Relaxed structures: Cs3Li3P2

In Cs3Li3P2, every Li atom was replaced by Na, Ag or Au. Each began in the structure of Cs3Li3P2, and the atoms and the lattice relaxed within its symmetry.

Cs3Li3P2 (R-3m), relaxed in r2SCAN (our DFT code):
{"group": "R-3m", "cell": {"a": 6.431, "c": 21.575}, "sites": [["Cs", "3a", 0, 0, 0], ["Cs", "6c", 0, 0, 0.4013], ["Li", "9d", 0, 0.5, 0.5], ["P", "6c", 0, 0, 0.2367]]}

Cs3Li3P2 (R-3m), relaxed in BLYP (Quantum ESPRESSO):
{"group": "R-3m", "cell": {"a": 6.648, "c": 21.847}, "sites": [["Cs", "3a", 0, 0, 0], ["Cs", "6c", 0, 0, 0.4008], ["Li", "9d", 0, 0.5, 0.5], ["P", "6c", 0, 0, 0.2337]]}

Cs3Li3P2 (R-3m), relaxed in PBEsol+D3 (SIESTA):
{"group": "R-3m", "cell": {"a": 6.234, "c": 21.189}, "sites": [["Cs", "3a", 0, 0, 0], ["Cs", "6c", 0, 0, 0.4034], ["Li", "9d", 0, 0.5, 0.5], ["P", "6c", 0, 0, 0.241]]}

Cs3Na3P2 (R-3m), unstable to distortion according to a learned potential, relaxed in PBEsol (our DFT code):
{"group": "R-3m", "cell": {"a": 6.527, "c": 24.061}, "sites": [["Cs", "3a", 0, 0, 0], ["Cs", "6c", 0, 0, 0.3931], ["Na", "9d", 0, 0.5, 0.5], ["P", "6c", 0, 0, 0.2509]]}

Cs3Na3P2 (R-3m), unstable to distortion according to a learned potential, relaxed in BLYP (VASP):
{"group": "R-3m", "cell": {"a": 6.918, "c": 24.528}, "sites": [["Cs", "3a", 0, 0, 0], ["Cs", "6c", 0, 0, 0.3932], ["Na", "9d", 0, 0.5, 0.5], ["P", "6c", 0, 0, 0.2469]]}

Cs3Na3P2 (R-3m), unstable to distortion according to a learned potential, relaxed in PBEsol+D3 (SIESTA):
{"group": "R-3m", "cell": {"a": 6.417, "c": 24.14}, "sites": [["Cs", "3a", 0, 0, 0], ["Cs", "6c", 0, 0, 0.393], ["Na", "9d", 0, 0.5, 0.5], ["P", "6c", 0, 0, 0.2515]]}

Cs3Ag3P2 (R-3m), relaxed in BLYP (VASP) (doubtful: it relaxed to a cell whose proportions differ from the given one's by over 8%):
{"group": "R-3m", "cell": {"a": 6.904, "c": 21.417}, "sites": [["Ag", "9d", 0, 0.5, 0.5], ["Cs", "3a", 0, 0, 0], ["Cs", "6c", 0, 0, 0.4065], ["P", "6c", 0, 0, 0.2366]]}

Cs3Ag3P2 (R-3m), relaxed in PBEsol+D3 (SIESTA):
{"group": "R-3m", "cell": {"a": 6.175, "c": 21.18}, "sites": [["Ag", "9d", 0, 0.5, 0.5], ["Cs", "3a", 0, 0, 0], ["Cs", "6c", 0, 0, 0.4075], ["P", "6c", 0, 0, 0.2453]]}

Cs3Au3P2 (R-3m), relaxed in PBEsol (our DFT code):
{"group": "R-3m", "cell": {"a": 6.479, "c": 20.378}, "sites": [["Au", "9d", 0, 0.5, 0.5], ["Cs", "3a", 0, 0, 0], ["Cs", "6c", 0, 0, 0.4103], ["P", "6c", 0, 0, 0.2389]]}

Cs3Au3P2 (R-3m), relaxed in PBEsol+D3 (SIESTA):
{"group": "R-3m", "cell": {"a": 6.349, "c": 20.226}, "sites": [["Au", "9d", 0, 0.5, 0.5], ["Cs", "3a", 0, 0, 0], ["Cs", "6c", 0, 0, 0.4106], ["P", "6c", 0, 0, 0.2433]]}
